Relaxed structures: I-42m Zr3GeO8(101) on I-42m NiSi3P4(101)

2 cells of Zr3GeO8(101) on 2 of NiSi3P4(101), with [010] along [010]; the film is strained by +2.9% and −0.4% in the plane and −1.0% along its normal. The learned potential PET-MAD placed the film on the substrate, for up to three pairs of terminations. DFT then relaxed up to 6 Å on each side of the interface, with the rest of the substrate held and the rest of the film rigid, and the same atoms of each slab alone.

The interface (8 Ge, 10 Ni, 64 O, 40 P, 30 Si and 24 Zr atoms), relaxed in r2SCAN+rVV10:
176
Lattice="5.1548 0 0 0 11.5518 0 0 0 56" pbc="T T F"
P 3.672 7.495 7.576
P 1.087 1.619 7.715
Ni 0.874 10.981 8.1
Si 2.486 9.255 8.321
P 1.221 5.129 8.74
P 3.975 10.911 8.815
Si 5.001 6.967 9.248
Si 2.451 0.96 9.302
Si 0.347 3.069 9.257
P 3.533 2.794 10.141
P 1.315 8.519 10.138
Si 2.5 4.741 10.549
Si 0.067 10.345 10.587
P 3.848 6.451 11.145
P 1.247 0.608 11.197
Ni 0.013 2.383 11.569
Ni 2.605 8.078 11.796
P 1.229 4.031 12.308
P 3.809 9.774 12.303
Si 2.577 0.038 12.878
Si 0 5.814 12.878
P 3.91 1.808 13.387
P 1.332 7.584 13.387
Si 2.577 3.501 14.031
Si 0 9.277 14.031
P 3.91 5.194 14.676
P 1.332 10.97 14.676
Si 0 1.188 15.185
Si 2.577 6.964 15.185
P 1.245 2.997 15.771
P 3.823 8.773 15.771
Ni 0 4.651 16.338
Ni 2.577 10.427 16.338
P 3.823 0.529 16.904
P 1.245 6.305 16.904
Si 2.577 2.338 17.491
Si 0 8.114 17.491
P 3.91 4.108 18
P 1.332 9.884 18
Si 0 0.025 18.645
Si 2.577 5.801 18.645
P 1.332 1.718 19.289
P 3.91 7.494 19.289
Si 0 3.488 19.798
Si 2.577 9.264 19.798
P 1.245 5.297 20.384
P 3.823 11.073 20.384
Ni 2.577 1.175 20.951
Ni 0 6.951 20.951
P 3.823 2.829 21.518
P 1.245 8.605 21.518
Si 2.577 4.638 22.104
Si 0 10.414 22.104
P 1.332 0.633 22.613
P 3.91 6.409 22.613
Si 0 2.325 23.258
Si 2.577 8.101 23.258
P 1.332 4.019 23.902
P 3.91 9.794 23.902
Si 2.577 0.013 24.411
Si 0 5.788 24.411
P 3.816 1.814 24.996
P 1.233 7.601 25.001
Ni 2.599 3.484 25.537
Ni 0.006 9.266 25.563
P 3.829 5.128 26.15
P 1.278 10.892 26.154
Si 0.025 1.151 26.684
Si 2.565 6.931 26.715
P 1.3 2.955 27.151
P 3.879 8.708 27.195
Si 5.118 4.604 27.939
Si 2.549 10.355 27.956
P 3.895 0.557 28.471
P 1.283 6.388 28.528
Si 2.516 2.311 28.915
Si 5.12 8.225 29.007
P 3.924 3.849 29.675
P 1.287 9.845 29.7
Ni 2.143 5.071 29.92
O 1.605 1.804 30.161
O 4.285 7.955 30.384
Zr 0.049 0.769 30.944
Zr 2.876 6.934 31.406
O 3.979 10.78 31.632
O 1.609 5.066 31.78
O 4.003 1.788 32.22
O 4.094 5.614 32.28
O 1.275 11.381 32.26
O 1.233 7.617 32.398
Zr 3.079 3.757 32.472
Zr 0.226 9.511 32.496
O 3.867 8.081 33.15
Zr 2.97 0.291 33.318
O 1.756 2.249 33.294
Zr 0.562 5.926 33.491
O 4.673 3.878 33.975
O 2.106 4.7 34.121
O 1.762 9.696 34.077
O 4.422 10.48 34.089
Ge 0.562 2.565 34.576
Ge 2.936 8.468 34.621
O 4.557 1.311 35.058
O 1.903 7.096 35.098
O 2.058 0.461 35.211
O 4.625 6.239 35.22
Zr 0.482 10.808 35.719
Zr 3.094 5.031 35.817
O 1.493 2.924 36.041
O 4.035 8.695 35.998
O 4.027 3.459 36.661
O 1.45 9.235 36.661
Zr 3.036 1.535 36.828
Zr 0.458 7.311 36.828
O 1.453 5.389 36.995
O 4.03 11.165 36.995
O 1.531 0.098 37.688
O 4.108 5.874 37.688
Zr 0.469 3.847 37.923
Zr 3.046 9.623 37.923
O 2.036 2.603 38.436
O 4.613 8.379 38.436
O 4.529 1.753 38.495
O 1.952 7.529 38.495
Ge 0.456 0.458 39.064
Ge 3.033 6.234 39.064
O 1.953 4.936 39.631
O 4.531 10.712 39.631
O 4.615 4.086 39.693
O 2.038 9.862 39.693
Zr 3.046 2.845 40.202
Zr 0.469 8.621 40.202
O 1.526 0.814 40.444
O 4.103 6.59 40.444
O 4.027 1.303 41.133
O 1.45 7.079 41.133
Zr 0.458 5.154 41.301
Zr 3.036 10.93 41.301
O 1.453 3.232 41.468
O 4.03 9.008 41.468
O 4.108 3.717 42.16
O 1.531 9.493 42.16
Zr 0.469 1.691 42.396
Zr 3.046 7.467 42.396
O 2.036 0.446 42.908
O 4.613 6.222 42.908
O 1.952 5.373 42.967
O 4.529 11.149 42.967
Ge 3.013 4.058 43.536
Ge 0.435 9.833 43.536
O 1.983 2.734 44.06
O 4.561 8.51 44.06
O 4.655 1.921 44.23
O 2.078 7.696 44.23
Zr 3.114 0.649 44.606
Zr 0.537 6.425 44.606
O 4.056 4.476 44.917
O 1.478 10.252 44.917
O 1.456 4.888 45.543
O 4.033 10.664 45.543
Zr 0.42 3.081 45.852
Zr 2.997 8.857 45.852
O 1.563 1.097 45.983
O 4.14 6.873 45.983
O 4.13 1.315 46.887
Zr 3.131 5.123 46.932
O 1.553 7.091 46.887
Zr 0.553 10.899 46.932
O 4.629 3.98 47.317
O 2.052 9.756 47.317
O 2.06 3.273 47.384
O 4.637 9.049 47.384
Ge 2.525 1.583 47.543
Ge 5.103 7.359 47.543
O 1.5 0.56 48.468
O 4.077 6.336 48.468

The strained slab of I-42m Zr3GeO8(101) alone (8 Ge, 64 O and 24 Zr atoms), relaxed in r2SCAN+rVV10:
96
Lattice="5.1548 0 0 0 11.5518 0 0 0 30.72" pbc="T T F"
O 1.662 2.724 6.565
O 4.239 8.5 6.565
Zr 0.475 1.35 7.298
O 1.709 5.417 7.329
Zr 3.052 7.126 7.298
O 4.286 11.193 7.328
O 4.167 5.493 7.778
O 1.59 11.269 7.779
Zr 2.685 3.797 8.045
Zr 0.107 9.573 8.045
O 3.899 2.003 8.1
O 1.321 7.779 8.101
O 1.382 2.153 9.031
O 3.959 7.929 9.031
Zr 3.057 0.277 9.081
Zr 0.479 6.053 9.081
O 4.378 3.93 9.813
O 1.855 4.664 9.752
O 1.799 9.704 9.813
O 4.432 10.44 9.752
Ge 0.318 2.677 10.4
Ge 2.895 8.452 10.401
O 4.478 1.266 10.803
O 1.9 7.041 10.803
O 2.038 0.431 10.924
O 4.616 6.207 10.924
Zr 3.072 4.977 11.431
Zr 0.495 10.753 11.431
O 1.452 2.899 11.732
O 4.03 8.675 11.732
O 4.008 3.401 12.365
O 1.431 9.177 12.365
Zr 3.017 1.476 12.532
Zr 0.44 7.252 12.532
O 1.434 5.33 12.699
O 4.012 11.106 12.699
O 1.512 0.04 13.391
O 4.089 5.816 13.391
Zr 0.45 3.789 13.627
Zr 3.027 9.565 13.627
O 2.017 2.544 14.14
O 4.595 8.32 14.14
O 4.51 1.695 14.199
O 1.933 7.471 14.199
Ge 0.437 0.4 14.767
Ge 3.015 6.176 14.767
O 1.934 4.878 15.335
O 4.512 10.654 15.335
O 4.596 4.028 15.397
O 2.019 9.804 15.397
Zr 3.027 2.787 15.906
Zr 0.45 8.562 15.906
O 1.507 0.756 16.148
O 4.084 6.532 16.148
O 4.008 1.244 16.837
O 1.431 7.02 16.837
Zr 0.44 5.096 17.004
Zr 3.017 10.871 17.004
O 1.434 3.174 17.171
O 4.012 8.95 17.171
O 4.089 3.659 17.864
O 1.512 9.435 17.864
Zr 0.45 1.632 18.1
Zr 3.027 7.408 18.1
O 2.017 0.388 18.612
O 4.595 6.163 18.612
O 1.933 5.314 18.671
O 4.51 11.09 18.671
Ge 2.994 3.999 19.24
Ge 0.417 9.775 19.24
O 1.964 2.676 19.764
O 4.542 8.452 19.764
O 4.636 1.862 19.933
O 2.059 7.638 19.933
Zr 3.096 0.591 20.31
Zr 0.518 6.366 20.31
O 4.037 4.417 20.621
O 1.46 10.193 20.621
O 1.437 4.83 21.246
O 4.014 10.606 21.246
Zr 0.401 3.023 21.555
Zr 2.978 8.799 21.555
O 1.544 1.039 21.687
O 4.121 6.815 21.687
O 4.111 1.256 22.59
Zr 3.112 5.065 22.636
O 1.534 7.032 22.59
Zr 0.535 10.841 22.636
O 4.61 3.922 23.02
O 2.033 9.698 23.02
O 2.041 3.214 23.088
O 4.619 8.99 23.088
Ge 2.507 1.525 23.247
Ge 5.084 7.301 23.247
O 1.481 0.502 24.172
O 4.059 6.277 24.172

The interface (8 Ge, 10 Ni, 64 O, 40 P, 30 Si and 24 Zr atoms), relaxed in r2SCAN+rVV10:
176
Lattice="5.1548 0 0 0 11.5518 0 0 0 56" pbc="T T F"
P 3.672 7.495 7.611
P 1.087 1.619 7.749
Ni 0.874 10.981 8.135
Si 2.486 9.255 8.356
P 1.221 5.129 8.775
P 3.975 10.911 8.85
Si 2.451 0.96 9.337
Si 0.347 3.069 9.292
Si 5.001 6.967 9.283
P 3.533 2.794 10.176
P 1.315 8.519 10.173
Si 2.5 4.741 10.584
Si 0.067 10.345 10.622
P 1.247 0.608 11.232
P 3.848 6.451 11.18
Ni 0.013 2.383 11.603
Ni 2.605 8.078 11.831
P 1.229 4.031 12.343
P 3.809 9.774 12.338
Si 2.577 0.038 12.913
Si 0 5.814 12.913
P 3.91 1.808 13.422
P 1.332 7.584 13.422
Si 2.577 3.501 14.066
Si 0 9.277 14.066
P 3.91 5.194 14.711
P 1.332 10.97 14.711
Si 0 1.188 15.22
Si 2.577 6.964 15.22
P 1.245 2.997 15.806
P 3.823 8.773 15.806
Ni 0 4.651 16.373
Ni 2.577 10.427 16.373
P 3.823 0.529 16.939
P 1.245 6.305 16.939
Si 2.577 2.338 17.526
Si 0 8.114 17.526
P 3.91 4.108 18.035
P 1.332 9.884 18.035
Si 0 0.025 18.679
Si 2.577 5.801 18.679
P 1.332 1.718 19.324
P 3.91 7.494 19.324
Si 0 3.488 19.833
Si 2.577 9.264 19.833
P 1.245 5.297 20.419
P 3.823 11.073 20.419
Ni 2.577 1.175 20.986
Ni 0 6.951 20.986
P 3.823 2.829 21.552
P 1.245 8.605 21.552
Si 2.577 4.638 22.139
Si 0 10.414 22.139
P 1.332 0.633 22.648
P 3.91 6.409 22.648
Si 0 2.325 23.292
Si 2.577 8.101 23.292
P 1.332 4.019 23.937
P 3.91 9.794 23.937
Si 2.577 0.013 24.446
Si 0 5.788 24.446
P 3.814 1.828 25.036
P 1.236 7.613 25.024
Ni 2.554 3.463 25.62
Ni 5.143 9.253 25.611
P 3.796 5.134 26.139
P 1.227 10.924 26.144
Si 2.582 6.979 26.735
Si 5.127 1.177 26.772
P 1.338 2.905 27.315
P 3.907 8.73 27.296
Si 5.146 4.627 27.856
Si 2.567 10.444 27.874
P 1.266 6.394 28.474
P 3.918 0.551 28.586
Si 5.15 8.174 29.133
Si 2.572 2.302 29.157
P 3.9 4.021 29.586
P 1.283 9.915 29.583
Ni 2.337 5.402 29.988
O 1.933 2.12 30.72
O 4.477 7.992 30.691
Zr 0.627 3.985 31.503
Zr 3.074 9.76 31.518
O 3.97 11.497 31.526
O 1.454 5.837 31.621
Zr 2.983 1.39 32.448
O 4.301 5.359 32.403
O 1.68 11.107 32.426
Zr 0.332 7.234 32.463
O 4.708 2.609 32.79
O 2.087 8.417 32.82
O 2.059 3.565 33.046
O 4.594 9.325 33.041
Ge 3.064 4.929 33.593
Ge 0.444 10.682 33.605
O 4.493 0.389 34.194
O 1.969 6.173 34.246
O 2.006 1.28 34.27
O 4.588 7.06 34.288
Zr 0.377 2.462 34.721
Zr 2.948 8.232 34.748
O 4.09 4.45 34.967
O 1.47 10.232 34.989
O 1.387 3.984 35.669
O 3.951 9.766 35.672
Zr 2.964 0.148 35.853
Zr 0.404 5.911 35.855
O 3.971 2.075 36.015
O 1.39 7.85 36.029
O 1.451 1.577 36.7
O 4.029 7.353 36.7
Zr 2.967 3.603 36.935
Zr 0.389 9.379 36.935
O 4.534 4.848 37.448
O 1.957 10.624 37.448
O 1.872 5.697 37.507
O 4.45 11.473 37.507
Ge 0.377 1.217 38.076
Ge 2.954 6.993 38.076
O 4.451 2.515 38.643
O 1.874 8.29 38.643
O 1.958 3.365 38.705
O 4.536 9.14 38.705
Zr 0.389 4.606 39.214
Zr 2.967 10.382 39.214
O 1.446 0.861 39.456
O 4.024 6.637 39.456
O 3.948 0.372 40.145
O 1.37 6.148 40.145
Zr 2.956 2.297 40.313
Zr 0.379 8.073 40.313
O 3.951 4.219 40.48
O 1.373 9.995 40.48
O 1.451 3.733 41.172
O 4.029 9.509 41.172
Zr 2.967 5.76 41.408
Zr 0.389 11.536 41.408
O 1.957 1.229 41.92
O 4.534 7.005 41.92
O 4.45 2.078 41.979
O 1.872 7.854 41.979
Ge 0.377 3.373 42.548
Ge 2.954 9.149 42.548
O 4.451 4.671 43.115
O 1.874 10.447 43.115
O 1.958 5.521 43.177
O 4.536 11.297 43.177
Zr 2.93 1.002 43.683
Zr 0.353 6.778 43.683
O 1.513 2.975 43.839
O 4.09 8.751 43.839
O 3.992 2.507 44.65
O 1.415 8.283 44.65
Zr 2.965 4.447 44.751
Zr 0.387 10.223 44.751
O 1.413 0.545 44.98
O 3.99 6.321 44.98
O 4.112 0.041 45.789
O 1.535 5.816 45.789
Zr 0.313 1.982 45.955
Zr 2.891 7.758 45.955
O 1.967 3.204 46.197
O 4.545 8.98 46.197
O 4.336 4.304 46.669
O 1.759 10.08 46.669
Ge 0.539 5.387 47.247
Ge 3.116 11.163 47.247
O 2.251 1.065 47.798
O 4.699 2.023 47.759
O 4.828 6.841 47.798
O 2.122 7.799 47.759
Zr 2.938 3.006 47.864
Zr 0.36 8.782 47.864
O 1.578 4.547 48.404
O 4.156 10.323 48.404

The strained slab of I-42m Zr3GeO8(101) alone (8 Ge, 64 O and 24 Zr atoms), relaxed in r2SCAN+rVV10:
96
Lattice="5.1548 0 0 0 11.5518 0 0 0 30.72" pbc="T T F"
O 1.754 2.443 6.656
O 4.331 8.219 6.656
O 1.203 5.767 7.001
O 3.78 11.543 7.001
Zr 0.572 3.924 7.319
Zr 3.15 9.7 7.319
Zr 2.79 1.413 8.005
O 4.061 5.336 7.958
Zr 0.213 7.189 8.005
O 1.484 11.112 7.958
O 4.466 2.688 8.471
O 1.888 8.464 8.471
O 1.762 3.767 8.916
O 4.339 9.543 8.916
Ge 2.959 5.054 9.295
Ge 0.382 10.83 9.295
O 4.403 0.495 9.89
O 1.844 1.309 9.876
O 1.826 6.271 9.89
O 4.422 7.085 9.876
Zr 0.25 2.538 10.405
Zr 2.827 8.314 10.405
O 3.974 4.527 10.641
O 1.397 10.303 10.641
O 1.234 4.067 11.407
O 3.811 9.842 11.407
Zr 2.854 0.229 11.523
Zr 0.277 6.005 11.523
O 3.829 2.158 11.678
O 1.251 7.934 11.678
O 1.328 1.664 12.37
O 3.906 7.44 12.37
Zr 2.844 3.691 12.606
Zr 0.267 9.467 12.606
O 4.411 4.936 13.119
O 1.834 10.711 13.119
O 4.327 0.009 13.178
O 1.75 5.785 13.178
Ge 0.254 1.304 13.747
Ge 2.831 7.08 13.747
O 4.328 2.602 14.314
O 1.751 8.378 14.314
O 1.836 3.452 14.376
O 4.413 9.228 14.376
Zr 0.266 4.693 14.885
Zr 2.844 10.469 14.885
O 1.323 0.948 15.127
O 3.901 6.724 15.127
O 3.825 0.46 15.816
O 1.248 6.236 15.816
Zr 2.833 2.384 15.983
Zr 0.256 8.16 15.983
O 3.828 4.306 16.15
O 1.251 10.082 16.15
O 1.328 3.821 16.843
O 3.906 9.597 16.843
Zr 0.267 0.072 17.079
Zr 2.844 5.847 17.079
O 1.834 1.316 17.591
O 4.327 2.166 17.65
O 4.411 7.092 17.591
O 1.75 7.941 17.65
Ge 0.254 3.461 18.219
Ge 2.831 9.237 18.219
O 4.328 4.759 18.786
O 1.836 5.609 18.848
O 1.751 10.535 18.786
O 4.413 11.385 18.848
Zr 2.807 1.09 19.354
Zr 0.23 6.866 19.354
O 1.39 3.063 19.51
O 3.967 8.839 19.51
O 3.869 2.594 20.32
O 1.292 8.37 20.32
Zr 2.842 4.534 20.422
Zr 0.264 10.31 20.422
O 1.29 0.633 20.651
O 3.867 6.409 20.651
O 3.989 0.128 21.46
O 1.412 5.904 21.46
Zr 0.191 2.07 21.626
Zr 2.768 7.846 21.626
O 1.844 3.292 21.868
O 4.422 9.068 21.868
O 4.213 4.392 22.34
O 1.636 10.168 22.34
Ge 0.416 5.475 22.918
Ge 2.994 11.251 22.918
O 4.576 2.11 23.429
O 1.999 7.886 23.429
O 2.128 1.153 23.468
Zr 2.815 3.094 23.535
O 4.705 6.928 23.468
Zr 0.237 8.869 23.535
O 1.455 4.635 24.075
O 4.033 10.41 24.075

The interface (8 Ge, 10 Ni, 64 O, 40 P, 30 Si and 24 Zr atoms), relaxed in r2SCAN+rVV10:
176
Lattice="5.1548 0 0 0 11.5518 0 0 0 56" pbc="T T F"
P 4.007 3.006 7.455
P 1.18 8.99 8.099
Si 3.491 1.061 8.338
Si 5.088 10.73 8.706
Si 3.25 4.284 9.084
P 3.872 6.43 9.082
P 1.369 0.876 9.299
Ni 2.445 8.211 9.608
Ni 4.861 2.52 9.657
P 1.252 4.012 10.266
P 3.741 9.817 10.337
Si 5.124 5.872 10.797
Si 2.506 0.054 11.045
P 1.36 7.601 11.389
P 3.886 1.807 11.495
Si 2.541 3.534 12.071
Si 5.121 9.257 12.051
P 3.938 5.212 12.703
P 1.273 10.946 12.794
Si 0 1.188 13.244
Si 2.577 6.964 13.244
P 1.245 2.997 13.831
P 3.823 8.773 13.831
Ni 0 4.651 14.398
Ni 2.577 10.427 14.398
P 3.823 0.529 14.964
P 1.245 6.305 14.964
Si 2.577 2.338 15.551
Si 0 8.114 15.551
P 3.91 4.108 16.06
P 1.332 9.884 16.06
Si 0 0.025 16.704
Si 2.577 5.801 16.704
P 1.332 1.718 17.349
P 3.91 7.494 17.349
Si 0 3.488 17.858
Si 2.577 9.264 17.858
P 1.245 5.297 18.444
P 3.823 11.073 18.444
Ni 2.577 1.175 19.011
Ni 0 6.951 19.011
P 3.823 2.829 19.577
P 1.245 8.605 19.577
Si 2.577 4.638 20.164
Si 0 10.414 20.164
P 1.332 0.633 20.673
P 3.91 6.409 20.673
Si 0 2.325 21.317
Si 2.577 8.101 21.317
P 1.332 4.019 21.962
P 3.91 9.794 21.962
Si 2.577 0.013 22.471
Si 0 5.788 22.471
P 3.823 1.821 23.057
P 1.245 7.597 23.057
Ni 2.577 3.476 23.624
Ni 0 9.252 23.624
P 3.823 5.13 24.191
P 1.245 10.906 24.191
Si 0 1.163 24.777
Si 2.577 6.939 24.777
P 1.317 2.933 25.269
P 3.911 8.712 25.299
Si 5.128 4.6 25.964
Si 2.544 10.406 25.979
P 3.881 0.586 26.526
P 1.36 6.279 26.591
Si 2.452 2.276 27.122
Si 0.002 8.039 27.097
P 3.783 3.989 27.68
P 1.265 9.817 27.812
Ni 0.35 0.202 27.91
Ni 2.543 5.631 28.281
P 3.767 7.334 28.715
P 1.592 1.693 29.073
Si 0.005 3.225 29.332
P 4.364 10.741 29.338
Si 2.837 9.243 29.478
P 1.071 5.117 29.776
Si 4.965 6.785 30.49
O 4.317 2.863 30.785
O 0.683 7.947 31.301
Zr 2.792 4.3 31.507
O 3.729 6.308 31.538
O 0.963 0.33 31.71
Zr 5.088 10.152 31.673
O 3.715 0.026 32.447
Zr 0.017 1.8 32.516
O 1.482 5.715 32.638
Zr 2.403 7.692 32.567
O 1.761 3.021 32.803
O 4.038 8.913 33.065
O 1.512 9.729 33.138
O 4.205 4.076 33.154
Ge 0.11 5.361 33.731
Ge 2.547 11.099 33.676
O 1.486 0.84 34.291
O 4.18 1.738 34.344
O 4.149 6.614 34.318
O 1.581 7.508 34.404
Zr 2.559 2.903 34.813
Zr 5.083 8.682 34.854
O 1.095 4.871 35.115
O 3.594 10.711 35.082
O 3.547 4.423 35.777
O 0.944 10.215 35.774
Zr 5.122 0.596 35.944
Zr 2.571 6.351 35.958
O 0.987 2.516 36.109
O 3.543 8.287 36.137
O 3.615 2.02 36.8
O 1.038 7.796 36.8
Zr 5.131 4.046 37.035
Zr 2.553 9.822 37.035
O 1.543 5.291 37.548
O 4.12 11.067 37.548
O 1.459 0.365 37.607
O 4.036 6.141 37.607
Ge 2.54 1.66 38.176
Ge 5.118 7.436 38.176
O 1.46 2.958 38.743
O 4.037 8.734 38.743
O 4.122 3.808 38.805
O 1.545 9.584 38.805
Zr 2.553 5.049 39.314
Zr 5.13 10.825 39.314
O 3.61 1.304 39.556
O 1.033 7.08 39.556
O 0.957 0.815 40.245
O 3.534 6.591 40.245
Zr 5.12 2.74 40.413
Zr 2.543 8.516 40.413
O 0.96 4.662 40.58
O 3.537 10.438 40.58
O 3.615 4.177 41.272
O 1.038 9.953 41.272
Zr 2.553 0.427 41.508
Zr 5.131 6.203 41.508
O 4.12 1.672 42.02
O 1.543 7.448 42.02
O 1.459 2.521 42.079
O 4.036 8.297 42.079
Ge 2.54 3.817 42.648
Ge 5.118 9.592 42.648
O 1.46 5.114 43.215
O 4.037 10.89 43.215
O 1.545 0.189 43.277
O 4.122 5.964 43.277
Zr 5.094 1.446 43.783
Zr 2.517 7.221 43.783
O 3.677 3.419 43.939
O 1.099 9.194 43.939
O 1.001 2.95 44.75
O 3.579 8.726 44.75
Zr 5.128 4.89 44.851
Zr 2.551 10.666 44.851
O 3.576 0.989 45.08
O 0.999 6.764 45.08
O 1.121 0.484 45.889
O 3.698 6.26 45.889
Zr 2.477 2.426 46.055
Zr 5.055 8.202 46.055
O 4.131 3.647 46.297
O 1.554 9.423 46.297
O 1.345 4.748 46.769
O 3.923 10.523 46.769
Ge 0.125 0.055 47.347
Ge 2.703 5.831 47.347
O 4.414 1.508 47.897
O 1.708 2.466 47.858
O 1.837 7.284 47.897
O 4.285 8.242 47.858
Zr 5.101 3.449 47.964
Zr 2.524 9.225 47.964
O 3.742 4.99 48.504
O 1.165 10.766 48.504
